Relaxed point defects in Ag2Ga2SeS3 (C2)

Each is one defect in a periodic cell, named by the atoms that it adds and removes. Nearby atoms may have rearranged, and its site needn't be the most stable one. Unless it was free, the lattice is the bulk crystal's, which may come from another functional.

As in place of one S atom (Ag24AsGa24S35Se12, charge -1), relaxed in r2SCAN:
96
Lattice="-8.7678 8.6473 5.2265 8.7678 8.6473 -5.2265 -6.4578 5.7649 -10.2643" pbc="T T T"
Ga -0.911 11.447 -12.27
Ga -0.95 17.182 -12.243
S -2.624 10.009 -11.806
S 3.405 12.826 -11.813
S -2.673 15.74 -11.769
Ag 1.571 14.397 -11.035
Ag -4.519 11.432 -10.897
Ag -4.504 17.295 -10.923
Se -0.44 12.757 -10.303
Se -6.469 15.617 -10.245
Ag -2.424 8.794 -9.582
Ag 3.557 11.523 -9.64
Ag -2.43 14.388 -9.606
As -4.185 7.104 -8.967
S 1.712 9.991 -8.799
S -4.282 12.862 -8.769
S -4.279 18.626 -8.765
Ga -5.96 8.498 -8.336
Ga 0.01 11.462 -8.328
Ga -6.001 14.298 -8.291
Ga -5.998 20.072 -8.27
S -1.837 15.979 -7.708
S -7.874 7.373 -7.633
S -1.808 10.277 -7.64
S -7.851 13.11 -7.649
S -7.845 18.859 -7.649
Ga -3.667 5.69 -7.164
Ga 2.292 8.542 -7.12
Ga -3.715 11.425 -7.064
Ga 2.325 14.33 -7.132
Ga -3.686 17.183 -7.085
Ga -9.695 14.316 -7.006
S 6.596 9.976 -6.704
S 0.593 7.093 -6.645
S -5.452 10.017 -6.627
S -11.393 12.83 -6.569
S 0.618 12.889 -6.64
S -5.401 15.743 -6.608
Ag 4.741 11.488 -5.851
Ag -1.287 8.597 -5.79
Ag -13.286 14.311 -5.784
Ag -1.25 14.399 -5.803
Ag -7.274 11.526 -5.735
Ag -7.252 17.282 -5.739
Se 2.752 9.846 -5.157
Se -3.24 6.937 -5.111
Se -9.265 9.862 -5.063
Se -3.225 12.744 -5.108
Se -9.214 15.622 -5.058
Se -3.242 18.487 -5.112
Ag 0.788 5.762 -4.466
Ag -5.191 8.634 -4.502
Ag 6.811 8.691 -4.501
Ag 0.784 11.519 -4.48
Ag -5.194 14.409 -4.429
Ag -11.206 11.579 -4.336
S 4.951 7.126 -3.685
S -1.055 4.221 -3.626
S -7.044 7.095 -3.611
S -1.05 9.975 -3.63
S -7.031 12.866 -3.581
S -1.071 15.724 -3.625
Ga -2.77 5.665 -3.153
Ga 3.21 8.535 -3.193
Ga -2.777 11.406 -3.162
Ga -2.773 17.183 -3.152
Ga -8.76 8.535 -3.128
Ga -8.769 14.289 -3.106
S 1.368 13.092 -2.576
S -4.608 4.454 -2.503
S 1.384 7.316 -2.549
S -4.62 10.197 -2.547
S -4.623 15.988 -2.519
S -10.548 13.056 -2.406
Ga -0.46 2.803 -1.927
Ga -0.46 8.534 -1.943
Ga -6.454 11.416 -1.906
Ga -0.486 14.28 -1.935
S -2.181 7.11 -1.464
S -2.202 12.838 -1.468
S -8.151 9.952 -1.431
Ag -4.011 8.662 -0.614
Ag -4.029 14.408 -0.613
Ag -9.991 11.458 -0.522
Se -0.105 4.137 0.021
Se -0.055 15.588 0.019
Se -5.994 6.986 0.064
Se -6.004 12.742 0.053
Ag -2.05 5.797 0.73
Ag -1.985 11.517 0.715
Ag -7.997 8.619 0.759
S -3.854 4.19 1.539
S -3.833 9.984 1.563
Ga -5.547 5.644 2.012
Ga -5.551 11.431 2.021
S -7.407 10.243 2.614

As in place of one S atom (Ag24AsGa24S35Se12, atomic moments summing to 0.6 μB), relaxed in r2SCAN:
96
Lattice="-8.7678 8.6473 5.2265 8.7678 8.6473 -5.2265 -6.4578 5.7649 -10.2643" pbc="T T T"
Ga -0.913 11.464 -12.275
Ga -0.944 17.19 -12.25
S -2.642 10.027 -11.823
S 3.37 12.842 -11.801
S -2.664 15.749 -11.78
Ag 1.533 14.417 -11
Ag -4.527 11.51 -10.939
Ag -4.491 17.303 -10.934
Se -0.459 12.76 -10.303
Se -6.465 21.411 -10.23
Ag -2.361 8.691 -9.68
Ag 3.552 11.509 -9.637
Ag -2.446 14.408 -9.61
As -4.203 7.101 -8.917
S 1.696 9.98 -8.814
S -4.291 12.869 -8.774
S -4.279 18.642 -8.771
Ga -0.018 11.427 -8.352
Ga -6.009 8.558 -8.31
Ga -6.005 14.316 -8.306
Ga -5.986 20.078 -8.265
S -1.875 10.213 -7.721
S -7.854 13.118 -7.67
S -1.847 15.992 -7.712
S -7.851 18.882 -7.679
S -7.865 7.365 -7.647
Ga -3.667 5.629 -7.1
Ga 2.292 8.544 -7.124
Ga -3.725 11.432 -7.076
Ga 2.302 14.308 -7.134
Ga -3.694 17.196 -7.085
Ga -9.701 14.313 -7.04
S 0.577 7.104 -6.654
S 6.594 9.987 -6.705
S 0.58 12.864 -6.663
S -5.442 10.011 -6.604
S -11.402 12.844 -6.574
S -5.413 15.754 -6.614
Ag 4.749 11.523 -5.857
Ag -1.274 8.64 -5.801
Ag -7.278 11.547 -5.756
Ag -13.291 14.364 -5.808
Ag -1.247 14.424 -5.807
Ag -7.248 17.307 -5.771
Se 2.758 9.871 -5.176
Se -3.236 6.96 -5.127
Se -9.244 9.867 -5.071
Se -3.217 12.752 -5.13
Se -9.197 15.609 -5.078
Se -3.24 18.503 -5.119
Ag 0.784 5.764 -4.482
Ag -5.193 8.634 -4.463
Ag 6.78 8.689 -4.512
Ag 0.786 11.534 -4.483
Ag -11.194 11.552 -4.366
Ag -5.196 14.415 -4.442
S 4.945 7.129 -3.696
S -1.064 4.23 -3.638
S -7.045 7.101 -3.596
S -1.054 9.993 -3.643
S -7.036 12.873 -3.591
S -1.058 15.753 -3.631
Ga -2.779 5.674 -3.167
Ga 3.213 8.557 -3.215
Ga -2.773 11.432 -3.171
Ga -2.778 17.196 -3.16
Ga -8.766 8.539 -3.127
Ga -8.769 14.287 -3.102
S 1.375 7.346 -2.581
S 1.372 13.114 -2.575
S -4.618 4.459 -2.525
S -4.612 10.22 -2.547
S -4.624 15.995 -2.533
S -10.559 13.049 -2.43
Ga -0.472 8.551 -1.953
Ga -0.479 2.817 -1.935
Ga -6.453 11.424 -1.912
Ga -0.467 14.32 -1.944
S -2.196 7.122 -1.481
S -2.182 12.875 -1.476
S -8.151 9.962 -1.436
Ag -4.037 8.655 -0.628
Ag -4.023 14.422 -0.629
Ag -9.989 11.467 -0.531
Se -0.071 4.144 0.009
Se -0.009 9.869 0.004
Se -6.003 12.756 0.039
Se -6.007 6.979 0.055
Ag -2.037 5.796 0.697
Ag -7.982 8.638 0.748
Ag -1.984 11.523 0.693
S -3.836 4.207 1.541
S -3.835 9.992 1.544
Ga -5.544 5.649 1.999
Ga -5.545 11.446 1.996
S -7.405 10.259 2.619

V in place of one Ga atom (Ag12Ga11S18Se6V, charge +2), loosely relaxed in r2SCAN:
48
Lattice="3.2289 -8.6473 5.1321 3.2289 8.6473 5.1321 -5.5389 0 10.3587" pbc="T T T"
S 1.041 4.221 3.519
S 1.056 -1.574 3.673
Ag -0.781 -0.014 4.468
Se 3.221 1.253 5.15
Se 3.231 6.988 5.15
Ag 1.213 2.934 5.734
Ag 1.32 -2.893 5.826
S -0.592 1.334 6.641
V 3.711 -5.884 7.098
Ga 3.668 -0.069 7.129
Ga 3.681 5.637 7.095
S 1.813 4.442 7.675
S 1.915 -6.975 7.752
S 1.866 -1.323 7.761
Ga -0.006 -0.11 8.338
Ga -0.01 5.673 8.348
Ga -0.08 -5.802 8.366
S -1.717 -1.556 8.822
S 4.263 1.366 8.83
S -1.749 4.246 8.833
Ag 2.358 2.89 9.613
Ag 2.451 -2.917 9.672
Ag -3.542 -0.002 9.687
Se 0.479 -4.546 10.319
Se 0.393 1.229 10.304
Se 0.462 6.997 10.293
Ag -1.5 -2.881 10.979
Ag 4.511 0.053 11.013
Ag -1.596 2.83 10.99
S 2.669 -1.501 11.789
S 2.658 4.234 11.759
S -3.439 1.327 11.9
Ga 0.925 -0.079 12.247
Ga 0.925 5.678 12.244
Ga 0.934 -5.872 12.288
S -0.91 -7.086 12.931
S -0.914 -1.315 12.882
S -0.927 4.439 12.866
Ga -2.783 -5.908 13.471
Ga -2.684 5.74 13.5
Ga -2.725 -0.17 13.632
S 1.526 1.329 13.966
Ag -0.347 -2.84 14.825
Ag -0.311 2.898 14.784
Se -2.253 -4.627 15.545
Ag 1.72 0.006 16.14
S -0.149 -1.512 16.968
S -0.114 4.228 16.976

V in place of one Ga atom (Ag12Ga11S18Se6V, atomic moments summing to 1.8 μB), loosely relaxed in r2SCAN:
48
Lattice="3.2289 -8.6473 5.1321 3.2289 8.6473 5.1321 -5.5389 0 10.3587" pbc="T T T"
S 1.063 4.28 3.639
S 1.067 -1.559 3.669
Ag -0.79 -0.002 4.47
Se 3.215 1.212 5.139
Ag 1.301 -2.923 5.812
Ag 1.247 2.919 5.773
S -0.589 1.345 6.654
V 3.702 -5.888 7.123
Ga 3.687 -0.089 7.104
Ga 3.688 5.671 7.097
S 1.851 -1.312 7.725
S 1.84 4.456 7.71
S 1.801 -7.055 7.752
Ga 0.008 -0.097 8.337
Ga -0.049 -5.863 8.366
Ga -0.002 5.662 8.353
S -1.706 -1.542 8.819
S 4.28 1.355 8.786
S -1.713 4.218 8.835
Ag 2.433 2.897 9.639
Ag 2.431 -2.881 9.657
Ag -3.527 0.02 9.655
Se 0.452 -4.546 10.317
Se 0.448 1.221 10.306
Se 0.466 6.988 10.302
Ag -1.514 -2.882 10.988
Ag 4.495 0.033 10.972
Ag -1.555 2.841 11.022
S 2.65 -1.528 11.8
S 2.636 4.233 11.801
S -3.357 1.276 11.86
Ga 0.921 -5.864 12.273
Ga 0.92 -0.098 12.26
Ga 0.918 5.675 12.26
S -0.928 -7.066 12.89
S -0.898 -1.334 12.902
S -0.937 4.479 12.881
Ga -2.777 -5.846 13.509
Ga -2.752 5.716 13.549
Ga -2.732 -0.138 13.55
S 1.47 1.344 13.958
Ag -0.33 -2.876 14.829
Ag -0.377 2.901 14.785
Se -2.277 -4.568 15.467
Se -2.29 7.012 15.51
Ag 1.722 0.005 16.114
S -0.127 -1.514 16.978
S -0.145 4.232 16.953

V in place of one Ga atom (Ag12Ga11S18Se6V, charge -2, atomic moments summing to 3.2 μB), loosely relaxed in r2SCAN:
48
Lattice="3.2289 -8.6473 5.1321 3.2289 8.6473 5.1321 -5.5389 0 10.3587" pbc="T T T"
S 1.052 -1.556 3.671
Ag -0.804 0.047 4.43
Se 3.217 -4.63 5.154
Se 3.226 7.046 5.169
Ag 1.256 2.894 5.71
Ag 1.279 -2.971 5.783
S -0.581 1.357 6.653
Ga 3.683 -0.098 7.066
Ga 3.678 5.677 7.1
V 3.884 -5.932 7.209
S 1.825 -7.007 7.742
S 1.823 -1.3 7.672
S 1.837 4.436 7.694
Ga 0.008 -0.077 8.344
Ga -0.012 -5.878 8.375
Ga 0.004 5.656 8.351
S 4.278 1.347 8.736
S -1.661 -1.578 8.828
S -1.713 4.218 8.841
S 4.177 -4.247 8.853
Ag -3.533 -0.072 9.539
Ag 2.455 2.888 9.625
Ag 2.38 -2.705 9.698
Se 0.474 -4.523 10.321
Se 0.451 1.233 10.323
Se 0.496 6.978 10.307
Ag -1.495 -2.886 11.025
Ag 4.5 0.112 10.972
Ag -1.593 2.886 11.049
S -3.263 1.138 11.736
S 2.67 -1.467 11.85
S 2.613 4.21 11.801
Ga 0.926 -5.853 12.267
Ga 0.913 -0.074 12.3
Ga 0.913 5.655 12.272
S -0.922 -7.068 12.855
S -0.973 4.504 12.902
S -0.85 -1.38 12.95
Ga -2.756 -5.827 13.525
Ga -2.722 -0.18 13.483
Ga -2.822 5.713 13.601
S 1.453 1.373 13.996
Ag -0.398 2.926 14.793
Ag -0.409 -2.978 14.875
Se -2.322 1.19 15.444
Ag 1.734 -0.041 16.105
S -0.142 4.247 16.95
S -0.126 -1.528 16.979

V in place of one Ga atom (Ag12Ga11S18Se6V, charge -1, atomic moments summing to 2.5 μB), loosely relaxed in r2SCAN:
48
Lattice="3.2289 -8.6473 5.1321 3.2289 8.6473 5.1321 -5.5389 0 10.3587" pbc="T T T"
S 1.063 -1.549 3.668
S 1.086 4.373 3.859
Ag -0.812 0.033 4.42
Ag 1.311 -2.965 5.784
Ag 1.288 2.846 5.868
S -0.601 1.328 6.65
Ga 3.687 -0.108 7.081
Ga 3.685 5.706 7.086
V 3.791 -5.773 7.23
S 1.819 -7.035 7.701
S 1.832 -1.318 7.691
S 1.86 4.475 7.747
Ga 0.007 -0.102 8.338
Ga -0.002 -5.902 8.361
Ga -0.002 5.66 8.362
S 4.287 1.346 8.74
S -1.69 -1.563 8.817
S -1.703 4.205 8.84
Ag -3.49 0.015 9.614
Ag 2.46 2.878 9.648
Ag 2.391 -2.816 9.662
Se 0.448 -4.547 10.315
Se 0.455 1.212 10.308
Se 0.478 6.985 10.307
Ag -1.511 -2.881 11.003
Ag 4.468 0.056 10.955
Ag -1.59 2.82 11.037
S 2.64 -1.523 11.824
S -3.38 1.243 11.803
S 2.631 4.22 11.813
Ga 0.919 -5.862 12.265
Ga 0.914 -0.097 12.278
Ga 0.921 5.659 12.26
S -0.93 -7.07 12.853
S -0.894 -1.339 12.913
S -0.953 4.498 12.87
Ga -2.777 -5.821 13.471
Ga -2.753 -0.125 13.486
Ga -2.759 5.733 13.609
S 1.469 1.348 13.967
Ag -0.379 -2.928 14.827
Ag -0.394 2.896 14.753
Se -2.306 -4.618 15.439
Se -2.31 1.181 15.47
Se -2.273 7.076 15.523
Ag 1.714 -0.026 16.109
S -0.175 4.246 16.901
S -0.134 -1.548 16.983

V in place of one Ga atom (Ag12Ga11S18Se6V, charge +1, atomic moments summing to 0.9 μB), loosely relaxed in r2SCAN:
48
Lattice="3.2289 -8.6473 5.1321 3.2289 8.6473 5.1321 -5.5389 0 10.3587" pbc="T T T"
S 1.084 4.233 3.571
S 1.058 -1.573 3.672
Ag -0.784 -0.01 4.462
Se 3.221 1.235 5.15
Ag 1.233 2.92 5.749
Ag 1.306 -2.897 5.829
S -0.589 1.337 6.644
V 3.7 -5.891 7.11
Ga 3.678 -0.079 7.12
Ga 3.682 5.648 7.096
S 1.844 -7.008 7.734
S 1.825 4.444 7.693
S 1.867 -1.321 7.759
Ga 0.005 -0.103 8.338
Ga -0.005 5.668 8.346
Ga -0.06 -5.821 8.369
S -1.709 -1.546 8.821
S 4.271 1.363 8.807
S -1.735 4.237 8.833
Ag 2.39 2.891 9.627
Ag 2.456 -2.924 9.667
Ag -3.539 0.004 9.682
Se 0.463 -4.544 10.326
Se 0.417 1.224 10.306
Se 0.461 6.995 10.292
Ag -1.516 -2.878 10.987
Ag 4.502 0.043 10.98
Ag -1.578 2.845 11.002
S 2.658 -1.516 11.789
S 2.648 4.239 11.778
S -3.391 1.315 11.901
Ga 0.924 5.685 12.249
Ga 0.93 -5.87 12.281
Ga 0.92 -0.091 12.253
S -0.911 -7.081 12.915
S -0.913 -1.322 12.898
S -0.926 4.463 12.869
Ga -2.773 -5.882 13.491
Ga -2.715 5.729 13.514
Ga -2.738 -0.151 13.6
S 1.5 1.344 13.954
Ag -0.342 -2.858 14.836
Ag -0.343 2.899 14.782
Se -2.29 -4.61 15.508
Se -2.298 6.996 15.507
Ag 1.723 0.02 16.121
S -0.134 -1.504 16.968
S -0.132 4.224 16.965

Mn in place of one Ga atom (Ag12Ga11MnS18Se6, charge +4, atomic moments summing to 3.7 μB), loosely relaxed in r2SCAN:
48
Lattice="3.2289 -8.6473 5.1321 3.2289 8.6473 5.1321 -5.5389 0 10.3587" pbc="T T T"
S 1.047 4.239 3.618
S 1.028 -1.523 3.682
Ag -0.848 0.01 4.45
Se 3.226 7.005 5.148
Se 3.214 1.243 5.154
Ag 1.335 -2.878 5.777
Ag 1.223 2.963 5.777
S -0.573 1.337 6.622
Mn 3.71 -5.905 7.125
Ga 3.681 -0.1 7.111
Ga 3.694 5.659 7.114
S 1.825 -7.053 7.71
S 1.855 -1.342 7.741
S 1.841 4.44 7.725
Ga -0.001 -0.104 8.326
Ga -0.047 -5.847 8.352
Ga -0.012 5.652 8.375
S 4.269 1.349 8.82
S -1.768 4.226 8.845
S -1.728 -1.546 8.856
Ag 2.479 -2.899 9.673
Ag -3.558 -0.014 9.694
Ag 2.464 2.897 9.668
Se 0.487 -4.537 10.31
Se 0.467 1.245 10.291
Se 0.444 7.023 10.318
Ag -1.493 -2.907 10.975
Ag 4.477 0.004 10.972
Ag -1.507 2.843 10.97
S 2.663 -1.537 11.795
S -3.34 1.33 11.818
S 2.686 4.259 11.779
Ga 0.916 -5.893 12.279
Ga 0.915 -0.096 12.252
Ga 0.928 5.674 12.27
S -0.933 -7.109 12.912
S -0.938 -1.317 12.882
S -0.922 4.444 12.883
Ga -2.764 -5.874 13.537
Ga -2.736 5.697 13.514
Ga -2.759 -0.102 13.557
S 1.456 1.359 13.956
Ag -0.373 -2.853 14.801
Ag -0.357 2.905 14.836
Se -2.274 -4.563 15.522
Ag 1.702 0.023 16.085
S -0.119 -1.532 16.942
S -0.099 4.229 16.97

Mn in place of one Ga atom (Ag12Ga11MnS18Se6, charge +2, atomic moments summing to 2.2 μB), relaxed in r2SCAN:
48
Lattice="3.2289 -8.6473 5.1321 3.2289 8.6473 5.1321 -5.5389 0 10.3587" pbc="T T T"
S 1.07 4.246 3.637
S 1.033 -1.526 3.657
Ag -0.845 0.011 4.452
Se 3.223 1.233 5.155
Se 3.238 7.013 5.154
Ag 1.339 -2.861 5.773
Ag 1.249 2.945 5.793
S -0.578 1.342 6.636
Mn 3.732 -5.904 7.133
Ga 3.686 -0.084 7.122
Ga 3.701 5.652 7.094
S 1.833 -7.03 7.729
S 1.856 -1.325 7.742
S 1.83 4.462 7.715
Ga -0.05 -5.837 8.336
Ga -0.013 -0.113 8.33
Ga -0.031 5.66 8.353
S -1.738 -1.549 8.829
S 4.283 1.341 8.822
S -1.765 4.225 8.847
Ag 2.469 -2.918 9.642
Ag 2.435 2.909 9.637
Ag -3.568 0.008 9.708
Se 0.477 -4.549 10.307
Se 0.47 1.225 10.288
Se 0.433 7.006 10.298
Ag -1.486 -2.901 10.973
Ag 4.486 0.009 11.028
Ag -1.493 2.821 10.983
S 2.647 -1.536 11.778
S -3.319 1.315 11.84
S 2.675 4.263 11.774
Ga 0.925 5.673 12.245
Ga 0.914 -5.885 12.281
Ga 0.92 -0.092 12.258
S -0.937 -7.089 12.916
S -0.92 -1.319 12.888
S -0.927 4.457 12.87
Ga -2.785 -5.869 13.53
Ga -2.727 5.699 13.534
Ga -2.74 -0.114 13.57
S 1.488 1.351 13.958
Ag -0.403 -2.876 14.814
Ag -0.349 2.902 14.798
Se -2.293 -4.572 15.513
Ag 1.678 0.019 16.118
S -0.131 -1.54 16.967
S -0.111 4.22 16.964

Mn in place of one Ga atom (Ag12Ga11MnS18Se6, atomic moments summing to 3.7 μB), loosely relaxed in r2SCAN:
48
Lattice="3.2289 -8.6473 5.1321 3.2289 8.6473 5.1321 -5.5389 0 10.3587" pbc="T T T"
S 1.064 -1.551 3.65
S 1.048 4.307 3.68
Ag -0.809 -0.019 4.479
Se 3.201 1.217 5.121
Ag 1.296 -2.901 5.78
Ag 1.253 2.925 5.791
S -0.582 1.341 6.662
Mn 3.741 -5.88 7.133
Ga 3.685 -0.085 7.086
Ga 3.681 5.669 7.082
S 1.851 -1.317 7.719
S 1.838 4.462 7.733
S 1.821 -7.07 7.767
Ga 0.004 -0.109 8.343
Ga -0.005 -5.875 8.375
Ga -0.009 5.668 8.361
S -1.699 -1.566 8.825
S 4.291 1.343 8.779
S -1.727 4.225 8.841
Ag -3.526 -0.02 9.641
Ag 2.465 2.891 9.644
Ag 2.43 -2.862 9.671
Se 0.452 -4.539 10.33
Se 0.471 1.223 10.298
Se 0.459 6.98 10.319
Ag -1.52 -2.885 11.015
Ag 4.489 0.043 10.997
Ag -1.522 2.828 11.01
S 2.641 -1.52 11.81
S -3.34 1.271 11.806
S 2.651 4.227 11.809
Ga 0.924 -5.869 12.278
Ga 0.927 -0.073 12.274
Ga 0.913 5.651 12.269
S -0.926 -7.068 12.897
S -0.894 -1.31 12.896
S -0.958 4.475 12.882
Ga -2.775 -5.839 13.504
Ga -2.745 -0.113 13.516
Ga -2.782 5.716 13.553
S 1.486 1.354 13.972
Ag -0.373 -2.889 14.8
Ag -0.376 2.893 14.769
Se -2.304 -4.558 15.454
Se -2.298 7.021 15.506
Ag 1.722 0.002 16.125
S -0.156 4.225 16.936
S -0.137 -1.519 16.96

Mn in place of one Ga atom (Ag12Ga11MnS18Se6, charge -2, atomic moments summing to 3.8 μB), loosely relaxed in r2SCAN:
48
Lattice="3.2289 -8.6473 5.1321 3.2289 8.6473 5.1321 -5.5389 0 10.3587" pbc="T T T"
S 1.048 -1.543 3.656
S 1.062 4.317 3.721
Ag -0.819 -0.007 4.487
Se 3.211 1.18 5.112
Ag 1.263 -2.939 5.79
Ag 1.293 2.906 5.799
S -0.562 1.351 6.654
Mn 3.696 -5.86 7.147
Ga 3.688 -0.11 7.082
Ga 3.691 5.696 7.079
S 1.836 -1.328 7.702
S 1.866 4.462 7.731
S 1.765 -7.102 7.758
Ga 0.013 -0.103 8.335
Ga -0.025 -5.911 8.378
Ga 0.005 5.652 8.355
S 4.284 1.358 8.74
S -1.71 -1.538 8.828
S -1.707 4.208 8.84
Ag 2.473 2.895 9.647
Ag 2.438 -2.833 9.663
Ag -3.515 0.027 9.662
Se 0.461 -4.547 10.314
Se 0.482 1.218 10.302
Se 0.462 6.968 10.322
Ag 4.476 0.065 10.932
Ag -1.507 -2.881 10.991
Ag -1.527 2.847 11.031
S 2.656 -1.524 11.816
S -3.322 1.283 11.839
S 2.626 4.21 11.827
Ga 0.934 -5.868 12.269
Ga 0.921 -0.101 12.274
Ga 0.913 5.654 12.288
S -0.915 -7.066 12.877
S -0.888 -1.345 12.905
S -0.956 4.486 12.895
Ga -2.761 -5.811 13.505
Ga -2.75 -0.133 13.484
Ga -2.79 5.71 13.581
S 1.437 1.349 13.977
Ag -0.351 -2.904 14.821
Ag -0.414 2.891 14.786
Se -2.309 -4.533 15.439
Se -2.295 7.056 15.504
Ag 1.73 -0.005 16.117
S -0.146 4.247 16.918
S -0.115 -1.528 16.973

Mn in place of one Ga atom (Ag12Ga11MnS18Se6, charge -1, atomic moments summing to 4.5 μB), loosely relaxed in r2SCAN:
48
Lattice="3.2289 -8.6473 5.1321 3.2289 8.6473 5.1321 -5.5389 0 10.3587" pbc="T T T"
S 1.062 -1.541 3.657
S 1.071 4.312 3.694
Ag -0.799 0.01 4.479
Se 3.187 1.19 5.117
Ag 1.276 -2.932 5.807
Ag 1.256 2.93 5.794
S -0.581 1.353 6.661
Mn 3.693 -5.906 7.138
Ga 3.69 -0.095 7.072
Ga 3.69 5.703 7.089
S 1.734 -7.112 7.747
S 1.847 -1.311 7.706
S 1.86 4.474 7.735
Ga 0.02 -0.093 8.34
Ga -0.042 -5.909 8.374
Ga 0.005 5.663 8.363
S 4.292 1.355 8.741
S -1.686 -1.545 8.826
S -1.691 4.205 8.843
Ag 2.472 2.896 9.643
Ag 2.45 -2.845 9.654
Ag -3.492 0.028 9.652
Se 0.459 -4.551 10.31
Se 0.49 1.208 10.308
Se 0.467 6.979 10.32
Ag 4.475 0.036 10.926
Ag -1.509 -2.892 11.005
Ag -1.515 2.858 11.033
S 2.639 -1.536 11.819
S -3.286 1.267 11.835
S 2.621 4.218 11.823
Ga 0.924 -5.858 12.27
Ga 0.915 -0.105 12.281
Ga 0.918 5.665 12.28
S -0.926 -7.056 12.88
S -0.884 -1.356 12.917
S -0.948 4.503 12.894
Ga -2.768 -5.81 13.503
Ga -2.735 -0.134 13.493
Ga -2.786 5.718 13.584
S 1.427 1.348 13.977
Ag -0.345 -2.924 14.836
Ag -0.436 2.889 14.773
Se -2.319 -4.544 15.428
Se -2.276 7.052 15.509
Ag 1.721 0.001 16.117
S -0.167 4.237 16.919
S -0.125 -1.525 16.977

Mn in place of one Ga atom (Ag12Ga11MnS18Se6, charge +1, atomic moments summing to 2.9 μB), relaxed in r2SCAN:
48
Lattice="3.2289 -8.6473 5.1321 3.2289 8.6473 5.1321 -5.5389 0 10.3587" pbc="T T T"
S 1.048 -1.537 3.658
S 1.043 4.287 3.683
Ag -0.822 0 4.452
Se 3.217 1.217 5.126
Se 3.236 7.023 5.163
Ag 1.331 -2.885 5.775
Ag 1.266 2.921 5.795
S -0.574 1.342 6.644
Mn 3.769 -5.877 7.148
Ga 3.687 -0.081 7.108
Ga 3.682 5.656 7.097
S 1.846 -7.029 7.745
S 1.854 -1.317 7.721
S 1.827 4.456 7.729
Ga -0.006 -0.113 8.334
Ga -0.007 -5.844 8.369
Ga -0.033 5.653 8.355
S -1.721 -1.563 8.809
S 4.294 1.34 8.8
S -1.763 4.216 8.84
Ag 2.458 2.895 9.65
Ag 2.436 -2.872 9.656
Ag -3.545 -0.03 9.666
Se 0.444 -4.522 10.328
Se 0.467 1.229 10.29
Se 0.439 6.999 10.298
Ag -1.536 -2.869 10.997
Ag 4.488 0.037 11.025
Ag -1.514 2.836 11.002
S 2.652 -1.528 11.797
S -3.33 1.282 11.801
S 2.67 4.241 11.796
Ga 0.922 5.656 12.243
Ga 0.914 -5.881 12.265
Ga 0.93 -0.082 12.257
S -0.934 -7.093 12.895
S -0.897 -1.316 12.901
S -0.942 4.473 12.882
Ga -2.77 -5.861 13.517
Ga -2.743 -0.116 13.525
Ga -2.757 5.702 13.563
S 1.496 1.356 13.957
Ag -0.399 -2.877 14.819
Ag -0.347 2.899 14.784
Se -2.287 -4.583 15.497
Ag 1.674 0.003 16.1
S -0.138 -1.543 16.975
S -0.144 4.22 16.956

Mn in place of one Ga atom (Ag12Ga11MnS18Se6, charge +3, atomic moments summing to 1.4 μB), relaxed in r2SCAN:
48
Lattice="3.2289 -8.6473 5.1321 3.2289 8.6473 5.1321 -5.5389 0 10.3587" pbc="T T T"
S 1.06 4.248 3.644
S 1.047 -1.522 3.674
Ag -0.828 0.023 4.453
Se 3.201 1.236 5.155
Ag 1.344 -2.882 5.769
Ag 1.229 2.947 5.794
S -0.574 1.342 6.637
Mn 3.72 -5.916 7.133
Ga 3.673 -0.095 7.121
Ga 3.703 5.668 7.106
S 1.817 -7.053 7.725
S 1.846 -1.34 7.744
S 1.841 4.456 7.724
Ga -0.047 -5.846 8.337
Ga -0.008 -0.113 8.335
Ga -0.006 5.665 8.369
S -1.74 -1.535 8.845
S 4.249 1.355 8.82
S -1.747 4.223 8.838
Ag 2.476 -2.915 9.653
Ag -3.558 0.039 9.708
Ag 2.414 2.899 9.655
Se 0.473 -4.542 10.3
Se 0.465 1.214 10.306
Se 0.445 7.027 10.307
Ag -1.48 -2.894 10.976
Ag 4.517 -0.007 10.987
Ag -1.493 2.847 10.977
S 2.675 -1.537 11.789
S -3.302 1.327 11.834
S 2.674 4.27 11.764
Ga 0.906 -5.884 12.266
Ga 0.925 -0.115 12.277
Ga 0.924 5.696 12.255
S -0.941 -7.095 12.898
S -0.909 -1.347 12.905
S -0.919 4.456 12.873
Ga -2.791 -5.868 13.511
Ga -2.724 -0.105 13.55
Ga -2.744 5.691 13.531
S 1.455 1.364 13.957
Ag -0.372 -2.898 14.84
Ag -0.404 2.897 14.794
Se -2.285 -4.584 15.513
Se -2.285 7.008 15.503
Ag 1.674 0.014 16.093
S -0.122 4.228 16.948
S -0.132 -1.526 16.96
